Relaxed surfaces of KLi3Mg4V4Si16O48 (P-1)

Miller indices refer to the conventional cell with roughly a = 10.5 Å, b = 10.5 Å, c = 10.4 Å, alpha = 80.4°, beta = 81.0°, gamma = 120.0°. A slab's termination, or an adsorbate's site, needn't be the most stable one. Unless it was free, the lattice is the bulk crystal's, which may come from another functional.

A (001) slab (4 K, 12 Li, 16 Mg, 192 O, 64 Si and 16 V atoms), relaxed in r2SCAN:
304
Lattice="10.5005 0 0 -0.054 18.166 0 0 0 35.3139" pbc="T T F"
K 10.256 17.862 8.25
O 8.986 11.033 9.35
O 3.746 1.937 9.351
O 9.029 1.899 9.39
O 5.043 4.214 9.395
O 10.287 4.21 9.437
O 7.63 8.785 9.428
O 3.744 11.013 9.389
O 5.007 13.305 9.435
O 10.269 13.316 9.405
O 2.304 17.863 9.418
O 1.102 1.926 9.548
O 6.383 1.957 9.481
O 1.086 6.49 9.504
O 3.707 6.495 9.469
O 6.335 6.495 9.486
O 8.952 6.495 9.467
O 2.377 8.781 9.475
O 1.127 11.079 9.493
O 1.035 15.633 9.472
O 3.686 15.597 9.47
O 6.312 15.591 9.501
O 8.965 15.633 9.469
O 7.672 17.861 9.459
O 6.372 11.079 9.58
Si 5.034 2.708 9.949
Si 10.267 11.79 9.949
Si 2.481 1.21 10.042
Si 10.278 2.723 10.036
Si 5.018 5.721 9.979
Si 10.26 5.731 9.992
Si 2.405 7.27 10.041
Si 7.647 7.284 10.023
Si 2.442 10.299 10.029
Si 7.709 10.292 10.02
Si 5.006 11.794 10.013
Si 4.99 14.805 10.002
Si 10.25 14.796 10.015
Si 2.386 16.359 10.048
Si 7.698 1.22 10.052
Si 7.622 16.348 10.066
O 2.631 1.165 11.637
O 4.965 2.705 11.601
O 2.697 4.345 11.638
O 5.041 5.619 11.624
O 10.267 5.65 11.639
O 7.642 7.31 11.64
O 10.282 9.025 11.645
O 7.878 10.257 11.631
O 10.188 11.808 11.605
O 7.938 13.461 11.634
O 10.281 14.734 11.642
O 4.998 14.75 11.643
O 10.289 0.023 11.671
O 7.763 1.25 11.664
O 10.131 2.736 11.66
O 7.919 4.315 11.734
O 2.409 7.287 11.658
O 5.014 9.102 11.675
O 2.499 10.341 11.657
O 4.843 11.837 11.653
O 2.635 13.428 11.729
O 2.363 16.396 11.651
O 7.631 16.38 11.67
O 5.001 18.114 11.665
V 9.667 10.208 12.619
V 4.457 1.135 12.652
V 9.734 1.2 12.715
Li 6.827 2.811 12.727
V 3.919 4.401 12.719
Mg 1.509 5.801 12.712
Mg 6.746 5.849 12.707
Li 9.427 7.349 12.701
Li 4.183 7.358 12.698
Mg 1.623 8.837 12.695
Mg 6.862 8.887 12.698
V 4.451 10.289 12.685
Li 1.539 11.867 12.707
V 9.14 13.474 12.741
Mg 1.48 14.926 12.745
Mg 6.731 14.873 12.73
Li 4.17 16.411 12.736
Mg 6.845 17.919 12.73
Mg 1.591 17.964 12.725
V 9.2 4.469 12.789
V 3.916 13.535 12.788
Li 9.414 16.412 12.752
O 5.74 1.267 13.705
O 0.442 10.353 13.688
O 0.456 1.236 13.794
O 3.529 2.84 13.764
O 8.69 2.872 13.826
O 5.88 4.343 13.766
O 0.51 4.421 13.787
O 3.352 5.565 13.757
O 8.591 5.646 13.774
O 0.732 7.366 13.78
O 5.961 7.389 13.765
O 3.32 9.047 13.796
O 8.602 9.015 13.78
O 5.661 10.331 13.786
O 8.73 11.945 13.772
O 3.394 11.977 13.828
O 0.59 13.431 13.78
O 5.734 13.506 13.796
O 3.326 14.732 13.773
O 8.584 14.664 13.761
O 5.965 16.447 13.798
O 0.694 16.476 13.786
O 3.334 18.102 13.796
O 8.555 18.132 13.812
Si 3.373 2.872 15.391
Si 0.667 4.384 15.387
Si 5.939 4.389 15.385
Si 0.725 7.401 15.389
Si 5.968 7.42 15.376
Si 8.614 8.946 15.425
Si 3.352 8.967 15.431
Si 8.583 11.955 15.401
Si 0.648 13.469 15.401
Si 5.879 13.462 15.396
Si 0.7 16.5 15.4
Si 5.958 16.478 15.409
Si 3.346 18.032 15.444
Si 8.608 2.894 15.481
Si 3.318 11.978 15.483
Si 8.583 18.05 15.455
O 2.034 3.642 15.863
O 7.258 3.637 15.934
O 7.293 8.172 15.92
O 1.962 12.707 15.946
O 7.239 12.713 15.881
O 2.029 17.251 15.936
O 3.37 1.381 15.992
O 8.588 1.382 16.036
O 4.617 3.692 16.036
O 0.789 5.892 16.001
O 5.928 5.907 15.964
O 2.064 8.137 15.953
O 4.65 8.168 15.964
O 9.922 8.171 15.954
O 3.311 10.462 16.025
O 8.59 10.459 15.983
O 9.821 12.781 16.048
O 0.658 14.988 15.979
O 6.012 14.97 16.017
O 7.296 17.218 15.965
O 4.657 17.26 15.967
O 9.892 17.268 15.979
O 9.901 3.652 16.071
O 4.604 12.743 16.076
K 3.192 5.675 17.566
K 8.312 14.592 17.748
O 6.9 7.524 19.238
O 1.604 16.615 19.243
O 2.97 0.719 19.278
O 8.188 0.72 19.322
O 1.613 2.999 19.335
O 4.208 3.049 19.349
O 6.847 3.007 19.347
O 0.346 5.279 19.335
O 5.493 5.297 19.297
O 1.684 7.486 19.266
O 2.914 9.808 19.331
O 8.193 9.805 19.289
O 6.854 12.099 19.35
O 0.215 14.375 19.313
O 5.576 14.36 19.35
O 6.888 16.575 19.278
O 9.475 3.016 19.377
O 4.266 7.554 19.433
O 9.542 7.56 19.368
O 1.583 12.096 19.36
O 4.212 12.095 19.394
O 9.441 12.13 19.361
O 4.247 16.63 19.38
O 9.471 16.625 19.451
Si 8.187 8.289 19.831
Si 2.896 17.373 19.833
Si 2.921 2.217 19.859
Si 8.158 2.235 19.87
Si 0.304 3.767 19.914
Si 5.547 3.789 19.905
Si 0.356 6.798 19.913
Si 5.626 6.804 19.918
Si 2.922 8.312 19.913
Si 2.89 11.321 19.889
Si 8.153 11.3 19.883
Si 5.537 12.847 19.938
Si 0.279 12.866 19.925
Si 0.338 15.883 19.927
Si 5.566 15.878 19.929
Si 8.131 17.395 19.923
O 0.602 0.865 21.52
O 2.949 2.135 21.502
O 8.171 2.165 21.518
O 0.31 3.791 21.528
O 5.54 3.82 21.516
O 8.178 5.535 21.541
O 0.414 6.836 21.534
O 5.77 6.761 21.518
O 2.775 8.322 21.542
O 8.11 8.289 21.486
O 5.843 9.936 21.528
O 8.185 11.219 21.518
O 2.902 11.252 21.533
O 0.272 12.901 21.534
O 5.543 12.877 21.549
O 2.913 14.621 21.54
O 0.494 15.846 21.527
O 5.625 15.923 21.548
O 2.814 17.395 21.488
O 7.975 17.427 21.55
O 5.819 0.834 21.609
O 2.921 5.603 21.553
O 0.562 9.914 21.626
O 8.153 14.702 21.557
V 7.589 6.732 22.526
V 2.304 15.798 22.525
V 1.824 0.901 22.599
Mg 4.66 2.348 22.584
Mg 9.914 2.303 22.589
Li 2.091 3.855 22.562
Li 7.334 3.856 22.578
Mg 10.025 5.341 22.569
Mg 4.773 5.394 22.584
V 2.365 6.792 22.573
Li 9.966 8.4 22.607
V 7.053 9.978 22.629
Mg 4.642 11.38 22.616
Mg 9.882 11.43 22.619
Li 2.078 12.918 22.613
Li 7.321 12.909 22.616
Mg 4.758 14.418 22.607
Mg 9.996 14.466 22.602
V 7.586 15.866 22.595
Li 4.678 17.456 22.587
V 7.102 0.966 22.662
V 1.838 10.059 22.695
O 3.796 0.851 23.65
O 1.27 2.077 23.643
O 6.503 2.153 23.649
O 3.873 3.887 23.644
O 8.87 6.839 23.585
O 6.49 11.165 23.639
O 3.586 15.951 23.58
O 8.927 0.936 23.677
O 9.142 3.871 23.663
O 1.224 5.533 23.672
O 6.507 5.517 23.67
O 3.567 6.806 23.68
O 6.662 8.43 23.661
O 1.316 8.459 23.709
O 9.005 9.926 23.656
O 3.627 10.01 23.683
O 1.223 11.242 23.669
O 3.863 12.957 23.674
O 9.095 12.98 23.656
O 1.238 14.617 23.675
O 6.463 14.648 23.69
O 8.808 15.922 23.676
O 1.374 17.531 23.654
O 6.539 17.562 23.713
Si 3.883 3.919 25.248
Si 3.861 0.881 25.262
Si 9.077 0.891 25.272
Si 9.119 3.908 25.266
Si 1.255 5.47 25.299
Si 6.515 5.462 25.312
Si 6.498 8.473 25.301
Si 3.795 9.975 25.294
Si 9.062 9.968 25.285
Si 3.858 12.983 25.29
Si 9.1 12.997 25.273
Si 1.245 14.536 25.322
Si 6.487 14.546 25.335
Si 1.226 17.544 25.278
Si 1.237 8.477 25.364
Si 6.471 17.559 25.365
O 5.132 9.188 25.734
O 5.176 0.144 25.833
O 10.457 0.175 25.766
O 2.539 4.634 25.845
O 10.47 4.634 25.842
O 5.193 4.676 25.813
O 7.819 4.669 25.844
O 10.377 9.188 25.821
O 9.127 11.486 25.838
O 2.552 13.772 25.847
O 5.169 13.772 25.828
O 7.798 13.772 25.845
O 10.418 13.777 25.81
O 2.53 0.202 25.924
O 3.833 2.406 25.855
O 9.2 2.403 25.896
O 1.236 6.951 25.909
O 6.498 6.962 25.879
O 7.76 9.254 25.925
O 3.875 11.482 25.886
O 1.218 16.057 25.877
O 6.461 16.053 25.919
O 7.812 0.164 25.962
O 2.518 9.234 25.964
K 1.249 2.405 27.064

A (001) slab (2 K, 6 Li, 8 Mg, 96 O, 32 Si and 8 V atoms), relaxed in r2SCAN with the first 75 atoms held:
152
Lattice="10.4777 0 0 -5.2346 9.1027 0 0 0 33.7331" pbc="T T F"
V 7.28 3.296 12.643
V 4.719 1.203 12.727
Mg -0.642 1.52 12.719
Mg 2.05 2.932 12.726
Li -0.585 4.519 12.718
Li 4.654 4.519 12.718
Mg -3.22 6.106 12.711
Mg -0.528 7.518 12.718
V 4.588 7.835 12.71
Li -3.202 9.07 12.718
V 2.028 5.741 12.794
O 6.525 4.339 13.701
O 3.98 0.128 13.756
O 1.102 1.483 13.778
O 6.257 1.631 13.769
O 3.786 2.922 13.775
O -1.625 2.966 13.792
O 1.299 4.629 13.778
O -1.506 6.07 13.791
O 3.655 6.083 13.831
O 1.159 7.335 13.793
O -4.254 7.473 13.808
O 3.947 8.868 13.8
Si 1.074 1.476 15.391
Si 6.316 1.485 15.397
Si -1.57 3.011 15.438
Si 3.721 2.951 15.396
Si -1.529 6.048 15.401
Si -4.2 7.539 15.447
Si 1.12 7.489 15.393
Si 3.685 6.009 15.485
O -0.235 2.26 15.93
O 3.714 4.469 15.944
O 1.085 9.043 15.87
O 2.409 2.187 15.975
O 4.985 2.152 16.044
O 7.611 2.229 15.99
O -1.558 4.532 15.963
O 5.006 6.747 16.033
O -2.834 6.844 15.962
O -0.249 6.847 16.011
O -4.174 9.063 15.976
O 2.384 6.752 16.076
K -1.17 9.038 17.657
O 0.511 2.221 19.238
O 3.144 2.125 19.303
O 8.366 2.225 19.281
O 5.761 6.744 19.324
O -2.09 6.821 19.27
O 0.485 6.785 19.339
O 1.833 9.012 19.338
O 5.728 2.128 19.352
O 4.453 4.44 19.35
O -0.82 4.504 19.37
O 3.13 6.712 19.384
O -3.425 9.032 19.444
Si -0.79 2.964 19.829
Si 7.094 1.433 19.867
Si 1.774 1.484 19.921
Si 4.424 2.925 19.913
Si -0.826 6.022 19.918
Si 4.465 5.961 19.876
Si -3.421 7.487 19.917
Si 1.82 7.497 19.923
O 9.425 0.105 21.514
O 7.149 1.499 21.506
O 1.736 1.638 21.521
O -0.76 2.89 21.483
O 4.4 2.902 21.523
O 1.595 4.343 21.536
O 4.52 6.006 21.522
O -0.892 6.051 21.538
O -3.363 7.342 21.545
O 1.792 7.49 21.536
O -1.085 8.844 21.558
K -4.888 9.08 8.308
O 6.917 2.262 9.337
O -0.92 2.198 9.395
O 1.654 2.199 9.444
O 4.296 2.271 9.38
O 0.378 4.518 9.442
O -3.59 6.847 9.435
O 1.689 6.819 9.421
O 4.321 6.864 9.373
O -2.288 9.078 9.438
O 5.596 4.548 9.455
O -0.939 6.795 9.469
O 3.025 9.089 9.528
Si 5.62 3.01 9.947
Si 3.021 1.504 9.995
Si 8.19 1.54 10.031
Si 0.35 3.01 10.029
Si 0.393 6.038 9.993
Si 5.582 6.056 10.036
Si 2.991 7.546 10.032
Si -2.248 7.555 10.042
O 5.336 0.171 11.611
O 3.061 1.56 11.617
O 8.158 1.69 11.621
O 0.334 2.971 11.628
O 5.64 2.951 11.588
O -2.476 4.406 11.639
O 0.436 6.076 11.625
O 5.528 6.098 11.643
O 3.048 7.409 11.648
O -2.278 7.553 11.642
O 2.771 4.698 11.713
O 5.322 8.906 11.653
O 6.843 4.64 21.611
V 0.869 3.237 22.538
V 8.798 1.138 22.625
Mg 3.423 1.457 22.609
Mg 6.122 2.866 22.615
Li -1.771 4.447 22.616
Li 3.475 4.467 22.627
Mg 0.845 6.045 22.605
Mg 3.544 7.452 22.611
V -1.82 7.775 22.603
Li 0.866 9.014 22.629
V 6.098 5.679 22.694
O 8.042 0.059 23.628
O 5.166 1.419 23.649
O 7.862 2.849 23.647
O 0.104 4.282 23.576
O -0.154 1.569 23.653
O 2.429 2.902 23.67
O 5.368 4.556 23.659
O -2.753 6.023 23.708
O 2.56 6.001 23.665
O 5.235 7.248 23.673
O -0.2 7.414 23.684
O -2.475 8.813 23.673
Si -0.105 1.407 25.299
Si 5.147 1.417 25.268
Si 2.489 2.942 25.325
Si 7.797 2.881 25.278
Si 2.539 5.983 25.284
Si 5.182 7.416 25.287
Si -0.127 7.482 25.334
Si -2.719 5.947 25.372
O 5.209 8.967 25.719
O 3.817 2.175 25.798
O 6.444 2.191 25.83
O 7.822 4.407 25.808
O 2.518 4.461 25.837
O 1.205 6.729 25.819
O -0.104 9.006 25.836
O 9.055 2.094 25.915
O 1.19 2.173 25.873
O -1.416 6.714 25.913
O 3.828 6.752 25.876
O 6.446 6.661 25.958

A (100) slab (4 K, 12 Li, 16 Mg, 192 O, 64 Si and 16 V atoms), relaxed in r2SCAN with the first 150 atoms held:
304
Lattice="10.6808 0 0 4.0949 20.5979 0 0 0 32.6876" pbc="T T F"
O 0.206 0.184 12.312
O 1.185 5.307 12.293
O 2.254 10.483 12.312
O 3.232 15.606 12.293
O 5.009 0.866 12.514
O 5.97 5.933 12.459
O 7.057 11.165 12.514
O 8.018 16.232 12.459
Si 7.498 5.787 13.022
Si 9.546 16.086 13.022
Si 6.551 0.64 13.076
Si 8.599 10.939 13.076
O 2.748 2.095 13.179
O 3.665 7.226 13.168
O 4.796 12.394 13.179
O 5.713 17.525 13.168
V 4.424 5.836 13.57
V 6.471 16.135 13.57
V 3.433 0.654 13.659
V 5.481 10.953 13.659
Si 0.228 0.212 13.924
O 6.996 1.928 13.928
O 5.027 3.723 13.874
Si 1.248 5.348 13.9
O 7.947 7.065 13.902
Si 2.275 10.511 13.924
O 9.043 12.227 13.928
O 7.075 14.022 13.874
Si 3.295 15.647 13.9
O 9.994 17.364 13.902
O 7.586 4.504 14.012
O 6.064 8.987 13.953
O 8.645 9.612 13.987
O 9.633 14.803 14.012
O 8.112 19.286 13.953
O 10.693 19.911 13.987
O 2.784 5.012 14.37
Si 7.528 8.54 14.445
O 3.818 10.193 14.406
O 4.831 15.311 14.37
Si 9.575 18.839 14.445
O 5.866 20.492 14.406
O 10.427 1.646 14.473
Si 6.501 3.371 14.454
O 10.928 4.239 14.518
O 11.438 6.779 14.461
O 11.989 9.361 14.498
O 12.475 11.945 14.473
Si 8.548 13.67 14.454
O 12.976 14.537 14.518
O 13.486 17.078 14.461
O 14.036 19.66 14.498
Mg 3.396 3.156 14.939
Mg 4.427 8.293 14.887
Mg 5.444 13.455 14.939
Mg 6.475 18.592 14.887
O 5.1 6.276 15.022
O 7.148 16.575 15.022
O 4.073 1.14 15.105
O 6.12 11.439 15.105
Si 10.946 2.868 15.397
Si 11.984 8.003 15.379
Si 12.993 13.167 15.397
Si 14.031 18.302 15.379
O 2.784 7.701 15.943
O 4.831 18 15.943
O 1.745 2.581 15.963
O 3.793 12.88 15.963
O 6.542 3.371 16.078
O 7.583 8.4 16.072
O 8.59 13.67 16.078
O 9.63 18.699 16.072
Li 2.377 0.617 16.344
Li 3.401 5.766 16.344
K 8.741 5.766 16.344
Li 4.424 10.916 16.344
Li 5.448 16.065 16.344
K 10.788 16.065 16.344
O 9.899 3.132 16.615
O 10.94 8.161 16.61
O 11.947 13.431 16.615
O 12.987 18.46 16.61
O 4.017 3.831 16.745
O 5.056 8.951 16.724
O 6.065 14.13 16.745
O 7.103 19.25 16.724
Si 5.498 3.529 17.309
Si 6.536 8.665 17.291
Si 7.546 13.828 17.309
Si 8.583 18.964 17.291
O 0.681 0.094 17.583
O 2.728 10.392 17.583
O 1.701 5.256 17.665
Mg 3.405 8.376 17.749
O 3.748 15.555 17.665
Mg 5.453 18.675 17.749
Mg 2.374 3.239 17.8
Mg 4.421 13.538 17.8
O 5.493 2.171 18.19
Si 9.954 2.992 18.242
O 6.044 4.753 18.226
O 6.554 7.294 18.17
Si 10.981 8.161 18.234
O 7.055 9.886 18.214
O 7.541 12.47 18.19
Si 12.002 13.291 18.242
O 8.091 15.052 18.226
O 8.601 17.593 18.17
Si 13.029 18.46 18.234
O 9.102 20.185 18.214
O 2.983 1.339 18.281
O 4.017 6.52 18.317
O 5.03 11.638 18.281
O 6.065 16.819 18.317
O 8.837 1.921 18.701
O 0.737 2.545 18.735
O 9.896 7.028 18.676
O 10.884 12.22 18.701
O 2.784 12.844 18.735
O 11.944 17.327 18.676
Si 4.526 1.021 18.764
O 9.535 4.467 18.785
Si 5.554 6.184 18.788
O 1.774 7.809 18.814
O 10.486 9.605 18.759
Si 6.573 11.32 18.764
O 11.582 14.766 18.785
Si 7.601 16.483 18.788
O 3.821 18.108 18.814
O 12.533 19.904 18.759
V 1.32 0.579 19.029
V 3.368 10.878 19.029
V 2.377 5.696 19.118
V 4.425 15.995 19.118
O 3.136 4.306 19.519
O 4.053 9.437 19.509
O 5.183 14.605 19.519
O 6.1 19.736 19.509
Si 8.883 0.593 19.612
Si 10.931 10.892 19.612
Si 9.984 5.745 19.666
Si 12.031 16.044 19.666
O 10.425 0.367 20.173
O 11.512 5.599 20.229
O 12.473 10.666 20.173
O 13.559 15.898 20.229
O 4.547 1.05 20.375
O 5.616 6.226 20.395
O 6.595 11.349 20.375
O 7.664 16.525 20.395
K 1.329 0.033 7.509
Li 5.888 5.147 7.856
Li 6.998 10.42 7.872
O 8.61 13.551 8.012
O 6.467 3.395 8.109
O 7.546 8.644 8.093
O 9.597 18.731 8.069
O 2.811 2.365 8.173
O 4.021 7.597 8.234
O 5.042 12.713 8.208
O 5.909 18.084 8.182
Mg 4.739 2.575 8.738
Mg 6.856 13.246 8.742
Mg 7.867 18.11 8.689
Mg 5.838 7.985 8.928
O 6.511 15.219 9.143
O 4.48 4.764 9.186
O 5.54 10.033 9.2
O 7.587 20.257 9.189
O 8.646 4.513 9.345
Si 9.514 13.734 9.291
O 10.705 14.85 9.333
Si 10.547 18.859 9.315
O 11.737 19.987 9.337
Si 7.433 3.415 9.392
Si 8.511 8.62 9.374
O 9.731 9.693 9.392
O 6.736 6.217 9.553
Si 4.371 12.681 9.647
O 8.163 2.004 9.707
Si 2.279 2.392 9.676
O 9.167 7.162 9.657
Si 3.323 7.526 9.66
O 7.799 11.379 9.671
Si 5.343 17.863 9.659
O 5.746 1.13 9.781
O 10.244 12.345 9.757
O 8.837 16.599 9.759
O 11.28 17.474 9.763
O 1.165 1.246 10.053
Si 8.275 5.898 10.092
O 2.197 6.414 10.068
O 3.256 11.562 10.071
O 4.236 16.737 10.079
Si 7.287 0.727 10.168
O 1.717 3.82 10.211
Si 9.356 11.078 10.157
O 3.829 14.114 10.206
Si 10.379 16.2 10.154
O 4.817 19.298 10.242
O 2.834 8.951 10.264
V 4.259 0.113 10.54
O 3.658 2.043 10.513
V 5.214 5.331 10.536
O 4.683 7.076 10.542
O 8.417 14.207 10.533
V 7.315 15.702 10.467
O 6.726 17.464 10.47
O 7.438 9.037 10.625
V 6.286 10.498 10.584
O 5.74 12.324 10.562
O 9.528 19.373 10.617
O 6.424 3.918 10.66
Si 2.18 5.116 11.032
Si 4.252 15.425 11.034
Si 3.259 10.282 11.059
Si 5.312 20.574 11.079
O 3.727 4.86 11.664
O 8.416 5.711 11.701
O 4.813 10.113 11.679
O 5.799 15.196 11.654
O 6.858 20.42 11.672
O 7.484 0.519 11.765
O 9.504 10.827 11.754
O 10.52 15.94 11.754
Li 4.327 2.848 12.125
Li 6.374 13.252 12.133
Li 2.477 8.663 20.528
Li 4.515 18.9 20.58
O 7.95 0.763 20.912
O 11.066 16.165 20.946
O 1.98 1.399 21.013
O 9.039 5.85 20.957
O 3.051 6.651 21.044
O 10.041 10.977 20.954
O 4.046 11.73 21.01
O 5.116 16.956 21.025
Si 3.524 1.24 21.603
Si 5.605 11.565 21.634
Si 4.611 6.421 21.659
Si 6.655 16.699 21.652
O 12.051 12.757 22.02
O 11.092 7.649 22.072
O 3.111 9.517 22.12
V 2.581 11.418 22.101
O 13.106 17.911 22.076
V 0.487 1.028 22.158
O 10.072 2.497 22.153
O 2.098 4.404 22.166
V 1.554 6.154 22.166
O 4.19 14.741 22.23
V 3.607 16.495 22.218
O 5.188 19.769 22.176
O 3.991 2.545 22.434
O 6.068 12.879 22.409
Si 8.125 0.476 22.502
O 5.024 7.725 22.491
O 7.133 18.004 22.464
O 4.583 5.108 22.615
Si 9.15 5.61 22.557
O 5.595 10.277 22.621
Si 10.206 10.8 22.558
O 6.681 15.409 22.622
Si 11.233 15.966 22.554
O 7.679 20.578 22.632
O 9.683 0.094 22.86
O 11.327 19.809 22.909
Si 3.474 3.976 23.007
O 8.256 4.345 22.96
Si 4.473 9.171 23.036
O 9.315 9.53 22.994
O 10.343 14.687 22.983
O 12.759 15.561 22.985
Si 6.573 19.416 23.014
O 10.704 5.311 23.065
O 11.744 10.457 23.072
Si 5.567 14.29 23.056
O 8.786 7.002 23.302
Si 9.994 8.097 23.302
O 9.836 12.172 23.325
Si 11.046 13.272 23.306
O 7.796 1.819 23.356
Si 8.978 2.94 23.404
O 10.885 17.318 23.358
Si 12.094 18.427 23.355
O 1.3 1.47 23.504
O 3.305 11.874 23.481
O 4.381 17.074 23.516
O 2.278 6.656 23.55
Mg 0.93 3.485 23.771
Mg 1.98 8.743 23.78
Mg 3.079 14.112 23.994
Mg 4.105 19.109 24.066
O 2.829 3.783 24.457
O 3.788 9.117 24.472
O 4.969 14.151 24.515
O 6.054 19.457 24.517
O 10.94 8.082 24.597
O 12.026 13.261 24.573
O 13.006 18.619 24.624
O 9.917 3.124 24.659
Li 12.641 11.541 24.848
Li 11.411 6.317 24.853
K 3.385 1.111 25.206
